Relaxed crystal structures

Pt7B3 (P63mc), relaxed in r2SCAN:
{"group": "P6_3mc", "cell": {"a": 7.746, "c": 4.998}, "sites": [["Pt", "2b", "1/3", "2/3", 0], ["Pt", "6c", 0.1221, 0.8779, 0.1158], ["Pt", "6c", 0.4543, 0.5457, 0.5212], ["B", "6c", 0.1859, 0.8141, 0.7386]]}
